Relaxed structures from a DFT study of F on Te's site at the coherent twin boundary on (111) in ZnTe (F-43m)

They can include metastable forms and reference structures, such as a clean host or a free molecule. Learned potentials proposed many of the starting structures, and made any amorphous part.

A guest at one site (FTe119Zn120, charge +1), relaxed in r2SCAN:
240
Lattice="12.9704 -7.4884 0 0 14.9769 0 0 0 35.3345" pbc="T T T"
Te 6.486 -3.744 2.621
Te 10.809 -3.744 2.622
Te 0 0.001 2.622
Te 4.325 0.002 2.622
Te 8.648 0 2.62
Te 2.162 3.744 2.622
Te 6.485 3.745 2.621
Te 10.809 3.745 2.621
Te 0 7.488 2.622
Te 4.323 7.489 2.62
Te 8.646 7.49 2.622
Te 2.162 11.234 2.621
Zn 8.647 -4.991 3.499
Zn 2.163 -1.247 3.495
Zn 6.487 -1.247 3.495
Zn 10.808 -1.248 3.496
Zn 0 2.497 3.497
Zn 4.324 2.498 3.499
Zn 8.647 2.497 3.494
Zn 2.163 6.24 3.496
Zn 6.485 6.241 3.495
Zn 10.808 6.242 3.495
Zn 0 9.985 3.495
Zn 4.324 9.985 3.494
Te 2.163 -1.246 6.149
Te 6.487 -1.245 6.148
Te 10.807 -1.247 6.149
Te 8.646 2.496 6.147
Te 2.165 6.241 6.149
Te 6.484 6.243 6.148
Te 10.808 6.243 6.149
Te 0 9.985 6.148
Te 4.326 9.985 6.147
Te 8.647 -4.989 6.153
Te 0 2.499 6.151
Te 4.324 2.5 6.153
Zn 10.809 -6.237 7.026
Zn 4.327 -2.495 7.02
Zn 8.646 -2.493 7.034
Zn 6.485 1.249 7.029
Zn 10.807 1.249 7.023
Zn 2.163 1.251 7.025
Zn 0 4.998 7.022
Zn 4.326 4.996 7.035
Zn 8.645 4.993 7.019
Zn 2.164 8.737 7.022
Zn 6.486 8.738 7.029
Zn 0 12.483 7.018
Te 10.807 -6.236 9.697
Te 4.334 -2.501 9.687
Te 8.641 -2.49 9.703
Te 6.485 1.25 9.696
Te 10.804 1.248 9.689
Te 2.163 1.253 9.696
Te 0 5.009 9.69
Te 4.33 4.999 9.703
Te 8.637 4.988 9.687
Te 2.167 8.736 9.688
Te 6.486 8.738 9.695
Te 0 12.482 9.688
Zn 2.176 -1.255 10.538
Zn 0 2.517 10.546
Zn 10.795 6.234 10.538
Zn 0 9.979 10.546
Zn 8.642 -4.986 10.572
Zn 6.48 -1.239 10.588
Zn 10.803 -1.244 10.578
Zn 4.329 2.502 10.572
Zn 8.647 2.494 10.574
Zn 2.167 6.244 10.577
Zn 6.491 6.249 10.588
Zn 4.324 9.982 10.574
Te 8.635 -4.983 13.228
Te 2.205 -1.274 13.216
Te 6.466 -1.236 13.245
Te 10.801 -1.241 13.232
Te 4.337 2.506 13.228
Te 8.643 2.494 13.229
Te 0 2.555 13.223
Te 2.17 6.247 13.232
Te 10.766 6.214 13.216
Te 6.505 6.253 13.246
Te 0 9.956 13.203
Te 4.328 9.983 13.229
Zn 0 0.006 13.522
Zn 6.478 -3.73 14.122
Zn 10.769 -3.727 14.118
Zn 8.637 -0.001 14.124
Zn 10.83 3.7 14.079
Zn 2.202 3.761 14.118
Zn 6.493 3.758 14.122
Zn 0 7.468 14.122
Zn 4.334 7.488 14.124
Zn 2.141 11.188 14.079
Zn 4.332 0.037 14.157
Zn 8.639 7.525 14.158
Te 10.759 3.723 16.738
Te 2.211 11.211 16.738
Te 6.481 -3.742 16.767
Te 10.839 -3.72 16.757
Te 4.129 0.041 16.793
Te 8.581 -0.011 16.77
Te 6.49 3.746 16.767
Te 2.132 3.768 16.758
Te 0 7.525 16.767
Te 4.39 7.477 16.77
Te 8.842 7.529 16.793
F 0 0.76 17.288
Zn 6.382 1.241 17.65
Zn 6.589 8.729 17.65
Zn 11.089 -6.168 17.702
Zn 4.342 -2.45 17.669
Zn 8.645 -2.511 17.659
Zn 10.757 1.21 17.656
Zn 1.882 1.321 17.702
Zn 0 5.046 17.657
Zn 4.325 4.977 17.659
Zn 8.629 5.038 17.669
Zn 2.214 8.699 17.656
Zn 0 11.909 17.849
Te 10.846 -6.249 20.317
Te 8.653 -2.504 20.297
Te 2.125 1.239 20.317
Te 6.467 1.236 20.29
Te 10.802 1.24 20.295
Te 0 4.988 20.3
Te 4.318 4.984 20.297
Te 8.637 4.98 20.301
Te 2.169 8.728 20.295
Te 6.504 8.724 20.29
Te 0 12.481 20.348
Te 4.334 12.468 20.301
Zn 8.658 -5 21.178
Zn 2.2 -1.25 21.202
Zn 6.493 -1.255 21.192
Zn 10.812 -1.258 21.193
Zn 0 2.508 21.245
Zn 4.312 2.489 21.178
Zn 8.633 2.478 21.183
Zn 2.159 6.231 21.193
Zn 6.477 6.233 21.192
Zn 10.77 6.239 21.202
Zn 0 9.949 21.209
Zn 4.337 9.967 21.183
Te 6.487 -1.256 23.828
Te 10.807 -1.253 23.83
Te 4.316 2.486 23.819
Te 8.641 2.487 23.821
Te 2.164 6.235 23.83
Te 6.484 6.233 23.828
Te 10.81 6.232 23.833
Te 0 9.971 23.837
Te 4.329 9.976 23.821
Te 8.654 9.974 23.819
Te 2.161 13.72 23.833
Te 0 2.5 23.865
Zn 10.8 -3.744 24.734
Zn 4.326 -0.006 24.722
Zn 8.646 -0.006 24.723
Zn 2.17 3.744 24.734
Zn 6.479 3.734 24.715
Zn 10.802 3.732 24.72
Zn 0 7.472 24.728
Zn 4.324 7.483 24.722
Zn 8.644 7.482 24.722
Zn 2.168 11.22 24.72
Zn 6.492 11.223 24.715
Zn 0 14.973 24.728
Te 10.806 -3.748 27.38
Te 4.324 -0.005 27.37
Te 8.647 -0.004 27.371
Te 2.165 3.741 27.38
Te 6.484 3.738 27.366
Te 10.808 3.738 27.369
Te 0 7.481 27.375
Te 4.324 7.484 27.371
Te 8.647 7.483 27.37
Te 2.163 11.226 27.369
Te 6.487 11.226 27.366
Te 0 14.97 27.375
Zn 6.486 -1.255 28.257
Zn 10.807 -1.251 28.265
Zn 0 2.492 28.261
Zn 4.326 2.49 28.263
Zn 8.645 2.492 28.259
Zn 2.164 6.238 28.265
Zn 6.485 6.234 28.257
Zn 10.807 6.234 28.26
Zn 0 9.979 28.259
Zn 4.326 9.98 28.259
Zn 8.645 9.979 28.263
Zn 2.164 13.722 28.26
Te 6.485 -1.252 30.899
Te 10.808 -1.25 30.904
Te 0 2.493 30.902
Te 4.325 2.492 30.903
Te 8.647 2.493 30.9
Te 2.162 6.238 30.904
Te 6.485 6.236 30.899
Te 10.808 6.237 30.901
Te 0 9.982 30.9
Te 4.324 9.982 30.9
Te 8.646 9.98 30.903
Te 2.163 13.725 30.901
Zn 8.646 -2.5 31.782
Zn 2.162 1.244 31.782
Zn 6.486 1.244 31.782
Zn 10.809 1.247 31.782
Zn 0 4.989 31.783
Zn 4.324 4.989 31.783
Zn 8.646 4.989 31.782
Zn 2.162 8.735 31.782
Zn 6.484 8.732 31.782
Zn 10.809 8.733 31.782
Zn 0 12.478 31.781
Zn 4.325 12.478 31.782
Te 4.324 -2.497 34.429
Te 8.647 -2.498 34.428
Te 2.162 1.246 34.428
Te 6.486 1.246 34.428
Te 10.809 1.248 34.428
Te 0 4.991 34.429
Te 4.324 4.991 34.429
Te 8.647 4.991 34.428
Te 2.162 8.736 34.428
Te 6.485 8.735 34.428
Te 10.809 8.735 34.429
Te 0 12.48 34.428
Zn 6.486 -3.746 35.306
Zn 10.809 -3.746 35.307
Zn 0 -0.001 35.306
Zn 4.324 -0.001 35.307
Zn 8.648 -0.001 35.305
Zn 2.162 3.743 35.306
Zn 6.485 3.743 35.306
Zn 10.809 3.744 35.306
Zn 0 7.487 35.307
Zn 4.323 7.487 35.305
Zn 8.647 7.488 35.307
Zn 2.162 11.232 35.306

A guest at one site (FTe119Zn120, charge +1), relaxed in r2SCAN:
240
Lattice="12.9704 -7.4884 0 0 14.9769 0 0 0 35.3345" pbc="T T T"
Te 6.489 -3.743 2.627
Te 10.811 -3.742 2.627
Te 0.004 0.002 2.627
Te 4.327 0.002 2.627
Te 8.65 0.003 2.625
Te 2.165 3.746 2.626
Te 6.49 3.747 2.627
Te 10.813 3.747 2.627
Te 0.004 7.491 2.626
Te 4.328 7.49 2.625
Te 8.651 7.491 2.627
Te 2.165 11.234 2.627
Zn 8.65 -4.99 3.504
Zn 2.166 -1.247 3.5
Zn 6.489 -1.246 3.499
Zn 10.812 -1.245 3.5
Zn 0.003 2.499 3.5
Zn 4.327 2.499 3.5
Zn 8.652 2.498 3.501
Zn 2.166 6.243 3.499
Zn 6.489 6.243 3.501
Zn 10.812 6.243 3.502
Zn 0.003 9.986 3.504
Zn 4.328 9.986 3.5
Te 8.648 -4.992 6.158
Te 2.164 -1.248 6.154
Te 6.49 -1.247 6.152
Te 10.81 -1.246 6.153
Te 0.001 2.498 6.154
Te 4.327 2.498 6.153
Te 8.652 2.496 6.154
Te 2.165 6.244 6.152
Te 6.488 6.245 6.154
Te 10.81 6.241 6.156
Te 0.001 9.985 6.158
Te 4.326 9.984 6.153
Zn 10.81 -6.239 7.031
Zn 4.328 -2.496 7.025
Zn 8.65 -2.495 7.034
Zn 2.164 1.249 7.023
Zn 6.489 1.248 7.028
Zn 10.811 1.247 7.04
Zn 0.002 4.997 7.024
Zn 4.326 4.996 7.028
Zn 8.647 4.992 7.028
Zn 2.165 8.739 7.033
Zn 6.485 8.739 7.04
Zn 0.002 12.481 7.031
Te 10.807 -6.24 9.702
Te 4.336 -2.501 9.692
Te 8.649 -2.496 9.701
Te 2.164 1.249 9.694
Te 6.491 1.246 9.694
Te 10.809 1.241 9.708
Te 0.002 5.005 9.692
Te 4.324 4.998 9.694
Te 8.636 4.986 9.696
Te 2.163 8.738 9.7
Te 6.48 8.74 9.708
Te 0 12.479 9.701
Zn 2.177 -1.255 10.543
Zn 0.002 2.514 10.542
Zn 8.642 -4.989 10.577
Zn 10.807 -1.256 10.594
Zn 6.49 -1.246 10.579
Zn 4.331 2.5 10.551
Zn 8.649 2.491 10.583
Zn 2.166 6.243 10.58
Zn 6.482 6.245 10.583
Zn 10.794 6.232 10.551
Zn 0.001 9.979 10.577
Zn 4.316 9.987 10.593
Te 8.635 -4.985 13.233
Te 2.209 -1.27 13.221
Te 6.492 -1.249 13.234
Te 0.004 2.548 13.221
Te 4.352 2.512 13.208
Te 8.648 2.487 13.237
Te 2.164 6.246 13.234
Te 6.478 6.245 13.237
Te 10.761 6.213 13.228
Te 0.001 9.971 13.233
Te 10.811 -1.27 13.251
Te 4.306 9.997 13.251
Zn 12.969 7.487 13.527
Zn 4.354 0.042 14.084
Zn 8.655 -0.007 14.129
Zn 12.965 -0.012 14.127
Zn 2.214 3.75 14.084
Zn 10.817 3.703 14.123
Zn 6.506 3.756 14.127
Zn 4.322 7.499 14.129
Zn 8.615 7.516 14.124
Zn 6.472 11.234 14.127
Zn 10.776 -3.754 14.163
Zn 2.137 11.209 14.163
Te 4.369 -0.031 16.743
Te 2.158 3.799 16.743
Te 10.873 -3.932 16.798
Te 6.484 -3.74 16.772
Te 8.692 -0.05 16.775
Te 6.456 3.727 16.772
Te 10.776 3.76 16.763
Te 0.003 7.485 16.772
Te 8.644 7.452 16.763
Te 4.303 7.553 16.775
Te 2.032 11.382 16.798
F 12.314 7.11 17.293
Zn 8.707 -2.58 17.654
Zn 12.924 -2.502 17.674
Zn 6.546 1.223 17.661
Zn 10.825 1.255 17.664
Zn 8.603 4.967 17.662
Zn 4.333 5.057 17.661
Zn 12.769 5.2 17.708
Zn 10.888 8.458 17.708
Zn 6.5 8.747 17.664
Zn 2.119 8.831 17.654
Zn 4.295 12.443 17.674
Zn 2.659 1.535 17.854
Te 4.342 -2.497 20.305
Te 8.669 -2.504 20.295
Te 6.499 1.248 20.301
Te 10.815 1.259 20.302
Te 0.008 5.009 20.306
Te 4.33 5.004 20.301
Te 8.653 4.996 20.306
Te 12.962 5.031 20.323
Te 6.497 8.737 20.302
Te 10.838 8.71 20.323
Te 2.166 8.76 20.295
Te 2.164 1.249 20.353
Zn 8.661 -4.996 21.183
Zn 12.955 -4.956 21.207
Zn 6.51 -1.25 21.188
Zn 10.813 -1.236 21.197
Zn 4.357 2.515 21.214
Zn 8.656 2.505 21.198
Zn 6.498 6.244 21.198
Zn 2.173 6.262 21.188
Zn 0.004 9.999 21.183
Zn 4.336 9.982 21.197
Zn 2.186 13.698 21.207
Zn 10.801 6.236 21.251
Te 8.662 -4.992 23.824
Te 2.172 -1.241 23.838
Te 6.498 -1.247 23.826
Te 10.817 -1.241 23.833
Te 0.011 2.501 23.838
Te 4.338 2.505 23.842
Te 8.655 2.499 23.835
Te 6.492 6.246 23.835
Te 2.169 6.251 23.826
Te 0.008 9.998 23.824
Te 4.334 9.989 23.833
Te 10.808 6.24 23.871
Zn 6.5 -3.743 24.72
Zn 10.815 -3.737 24.727
Zn 0.006 0.004 24.733
Zn 4.34 0.002 24.725
Zn 8.655 0.004 24.728
Zn 10.816 3.738 24.739
Zn 2.172 3.757 24.725
Zn 6.502 3.754 24.734
Zn 0.008 7.5 24.72
Zn 4.331 7.494 24.728
Zn 8.645 7.498 24.74
Zn 2.171 11.235 24.727
Te 6.495 -3.74 27.371
Te 10.816 -3.739 27.375
Te 0.009 0.005 27.38
Te 4.333 0.004 27.374
Te 8.654 0.004 27.376
Te 6.495 3.75 27.38
Te 10.817 3.745 27.385
Te 2.17 3.751 27.374
Te 0.008 7.495 27.371
Te 4.331 7.493 27.376
Te 8.652 7.495 27.385
Te 2.17 11.237 27.375
Zn 8.654 -4.985 28.268
Zn 2.172 -1.244 28.265
Zn 6.494 -1.246 28.264
Zn 10.818 -1.242 28.263
Zn 0.009 2.503 28.265
Zn 4.332 2.501 28.264
Zn 8.654 2.498 28.27
Zn 2.168 6.247 28.264
Zn 6.491 6.246 28.27
Zn 10.816 6.245 28.266
Zn 0.01 9.987 28.268
Zn 4.333 9.99 28.263
Te 8.654 -4.987 30.908
Te 2.169 -1.245 30.906
Te 6.491 -1.245 30.905
Te 10.816 -1.244 30.904
Te 0.007 2.501 30.906
Te 4.329 2.5 30.905
Te 8.653 2.499 30.909
Te 2.168 6.244 30.905
Te 6.491 6.244 30.909
Te 10.815 6.244 30.907
Te 0.008 9.988 30.908
Te 4.331 9.989 30.904
Zn 10.816 -6.236 31.787
Zn 4.33 -2.493 31.788
Zn 8.654 -2.491 31.787
Zn 2.168 1.252 31.787
Zn 6.49 1.251 31.787
Zn 10.816 1.252 31.788
Zn 0.006 4.997 31.787
Zn 4.329 4.995 31.787
Zn 8.653 4.996 31.788
Zn 2.17 8.74 31.787
Zn 6.492 8.741 31.787
Zn 0.007 12.484 31.787
Te 10.814 -6.237 34.434
Te 4.329 -2.494 34.434
Te 8.652 -2.492 34.433
Te 2.167 1.251 34.433
Te 6.49 1.251 34.433
Te 10.814 1.251 34.434
Te 0.005 4.996 34.433
Te 4.328 4.995 34.433
Te 8.652 4.995 34.435
Te 2.168 8.739 34.433
Te 6.491 8.74 34.433
Te 0.006 12.484 34.433
Zn 6.491 -3.741 35.311
Zn 10.813 -3.741 35.312
Zn 0.005 0.003 35.311
Zn 4.328 0.003 35.311
Zn 8.652 0.004 35.31
Zn 2.166 3.747 35.311
Zn 6.49 3.747 35.312
Zn 10.814 3.747 35.312
Zn 0.006 7.492 35.311
Zn 4.329 7.491 35.31
Zn 8.652 7.492 35.312
Zn 2.167 11.235 35.312

A guest at one site (FTe119Zn120, charge +1), relaxed in r2SCAN:
240
Lattice="12.9704 -7.4884 0 0 14.9769 0 0 0 35.3345" pbc="T T T"
Te 10.81 -3.757 2.63
Te 4.324 -0.013 2.63
Te 8.651 -0.015 2.635
Te 2.161 3.732 2.63
Te 6.484 3.729 2.63
Te 10.809 3.733 2.631
Te 0 7.476 2.633
Te 4.32 7.474 2.635
Te 8.647 7.476 2.63
Te 2.162 11.221 2.631
Te 6.487 11.218 2.63
Te 0 14.964 2.631
Zn 6.486 -1.263 3.506
Zn 10.813 -1.264 3.517
Zn 0 2.483 3.509
Zn 4.321 2.482 3.51
Zn 8.648 2.482 3.508
Zn 2.157 6.224 3.517
Zn 6.485 6.225 3.506
Zn 10.808 6.229 3.51
Zn 0 9.973 3.509
Zn 4.323 9.971 3.508
Zn 8.65 9.97 3.51
Zn 2.162 13.717 3.51
Te 6.484 -1.273 6.158
Te 10.819 -1.277 6.171
Te 0 2.47 6.164
Te 4.318 2.473 6.162
Te 8.648 2.473 6.16
Te 2.152 6.211 6.172
Te 6.487 6.216 6.158
Te 10.809 6.22 6.164
Te 0 9.964 6.161
Te 4.322 9.962 6.16
Te 8.653 9.961 6.162
Te 2.162 13.708 6.164
Zn 8.648 -2.518 7.037
Zn 6.483 1.224 7.03
Zn 10.811 1.222 7.038
Zn 4.323 4.971 7.037
Zn 8.65 4.969 7.042
Zn 2.16 8.71 7.038
Zn 6.488 8.713 7.03
Zn 0 12.459 7.041
Zn 4.321 12.458 7.043
Zn 2.157 1.225 7.051
Zn 0 4.951 7.077
Zn 10.814 8.713 7.051
Te 8.646 -2.523 9.702
Te 2.157 1.217 9.723
Te 6.481 1.216 9.694
Te 10.812 1.21 9.703
Te 4.324 4.965 9.702
Te 8.655 4.963 9.71
Te 2.158 8.698 9.703
Te 6.489 8.704 9.694
Te 10.813 8.706 9.723
Te 0 12.449 9.709
Te 4.315 12.451 9.71
Te 0 4.913 9.755
Zn 6.482 -1.278 10.574
Zn 10.814 -1.286 10.582
Zn 4.326 2.469 10.572
Zn 8.645 2.459 10.564
Zn 2.156 6.202 10.582
Zn 6.488 6.21 10.574
Zn 10.817 6.212 10.592
Zn 0 9.95 10.581
Zn 4.325 9.947 10.564
Zn 8.644 9.958 10.572
Zn 2.153 13.701 10.592
Zn 0 2.412 10.686
Te 6.484 -1.28 13.231
Te 10.817 -1.295 13.238
Te 8.629 2.441 13.215
Te 4.328 2.479 13.229
Te 2.153 6.193 13.238
Te 6.486 6.209 13.231
Te 4.341 9.929 13.215
Te 0 9.956 13.233
Te 8.643 9.968 13.229
Te 10.793 6.188 13.257
Te 2.177 13.677 13.258
Te 0 2.318 13.382
Zn 10.824 -3.8 14.083
Zn 4.329 -0.011 14.074
Zn 8.65 -0.046 14.106
Zn 2.146 3.689 14.083
Zn 6.496 3.718 14.109
Zn 10.776 3.683 14.083
Zn 4.32 7.443 14.106
Zn 0 7.462 14.104
Zn 8.641 7.478 14.074
Zn 2.195 11.172 14.083
Zn 6.475 11.206 14.109
Zn 0 14.728 14.298
F -0.001 14.231 16.241
Te 4.36 -0.024 16.744
Te 10.791 3.764 16.727
Te 8.611 7.464 16.744
Te 2.18 11.253 16.726
Te 6.494 -3.733 16.763
Te 10.815 -3.684 16.753
Te 8.661 0.028 16.758
Te 2.155 3.804 16.753
Te 6.477 3.756 16.763
Te 0 7.503 16.759
Te 4.309 7.516 16.759
Zn 0 12.582 17.374
Zn 8.628 -2.446 17.664
Zn 6.513 1.266 17.659
Zn 10.824 1.277 17.654
Zn 0 5.039 17.706
Zn 4.343 5.042 17.664
Zn 8.642 4.969 17.676
Zn 2.147 8.766 17.654
Zn 6.457 8.754 17.659
Zn 4.329 12.458 17.676
Zn 10.323 -5.952 17.852
Zn 2.648 1.537 17.852
Te 0 12.588 20.101
Te 4.33 -2.474 20.304
Te 8.648 -2.46 20.304
Te 6.482 1.275 20.301
Te 10.811 1.297 20.289
Te 4.322 5.028 20.304
Te 8.64 5.014 20.304
Te 0 5.055 20.324
Te 2.16 8.785 20.289
Te 6.488 8.763 20.301
Te 10.814 -6.211 20.356
Te 2.156 1.278 20.355
Zn 0 10.092 21.104
Zn 8.622 -4.944 21.222
Zn 6.485 -1.217 21.2
Zn 10.796 -1.19 21.202
Zn 4.348 2.545 21.223
Zn 8.645 2.52 21.196
Zn 0 2.585 21.207
Zn 10.824 6.221 21.167
Zn 2.174 6.298 21.202
Zn 6.485 6.272 21.2
Zn 4.325 10.008 21.195
Zn 2.147 13.71 21.167
Te 8.645 -4.962 23.847
Te 2.154 -1.227 23.804
Te 6.484 -1.223 23.834
Te 10.807 -1.212 23.833
Te 0 2.523 23.836
Te 4.325 2.527 23.847
Te 8.647 2.521 23.831
Te 2.163 6.277 23.833
Te 6.486 6.265 23.834
Te 10.816 6.262 23.805
Te 0 10.042 23.765
Te 4.323 10.01 23.831
Zn 6.477 -3.717 24.734
Zn 10.81 -3.708 24.73
Zn 0 0.018 24.718
Zn 4.317 0.019 24.717
Zn 8.642 0.028 24.732
Zn 2.16 3.78 24.73
Zn 6.493 3.771 24.734
Zn 10.815 3.768 24.714
Zn 0 7.547 24.696
Zn 4.327 7.517 24.732
Zn 8.653 7.508 24.717
Zn 2.155 11.256 24.715
Te 6.484 -3.727 27.379
Te 10.81 -3.723 27.375
Te 0 0.017 27.366
Te 4.319 0.016 27.367
Te 8.645 0.018 27.377
Te 2.161 3.766 27.375
Te 6.487 3.762 27.379
Te 10.811 3.762 27.363
Te 0 7.518 27.351
Te 4.326 7.507 27.377
Te 8.652 7.505 27.367
Te 2.16 11.25 27.363
Zn 8.649 -4.977 28.264
Zn 2.16 -1.233 28.262
Zn 6.482 -1.23 28.266
Zn 10.814 -1.223 28.259
Zn 0.001 2.512 28.264
Zn 4.323 2.511 28.264
Zn 8.651 2.515 28.265
Zn 2.157 6.265 28.259
Zn 6.49 6.259 28.266
Zn 10.811 6.255 28.261
Zn 0.001 10.004 28.263
Zn 4.32 10.003 28.265
Te 8.647 -4.985 30.904
Te 2.162 -1.241 30.902
Te 6.484 -1.239 30.906
Te 10.811 -1.238 30.901
Te 0 2.503 30.904
Te 4.324 2.503 30.904
Te 8.649 2.505 30.905
Te 2.16 6.25 30.901
Te 6.487 6.249 30.906
Te 10.81 6.247 30.902
Te 0 9.993 30.903
Te 4.322 9.993 30.905
Zn 10.809 -6.235 31.789
Zn 4.323 -2.489 31.79
Zn 8.649 -2.488 31.785
Zn 2.162 1.254 31.788
Zn 6.487 1.256 31.79
Zn 10.81 1.255 31.79
Zn 0 4.999 31.787
Zn 4.322 5 31.786
Zn 8.648 5 31.79
Zn 2.161 8.743 31.79
Zn 6.484 8.744 31.79
Zn 0 12.487 31.788
Te 8.648 -2.498 34.432
Te 2.162 1.246 34.434
Te 6.487 1.245 34.436
Te 10.81 1.246 34.436
Te 0 4.99 34.433
Te 4.323 4.99 34.433
Te 8.647 4.99 34.435
Te 2.161 8.734 34.436
Te 6.484 8.733 34.436
Te 10.809 8.734 34.434
Te 0 12.479 34.434
Te 4.324 12.478 34.436
Zn 10.809 -3.747 35.315
Zn 4.324 -0.003 35.316
Zn 8.649 -0.004 35.319
Zn 2.162 3.741 35.315
Zn 6.485 3.741 35.315
Zn 10.809 3.742 35.317
Zn 0 7.485 35.318
Zn 4.322 7.484 35.319
Zn 8.647 7.486 35.315
Zn 2.162 11.23 35.316
Zn 6.487 11.229 35.315
Zn 0 14.974 35.316
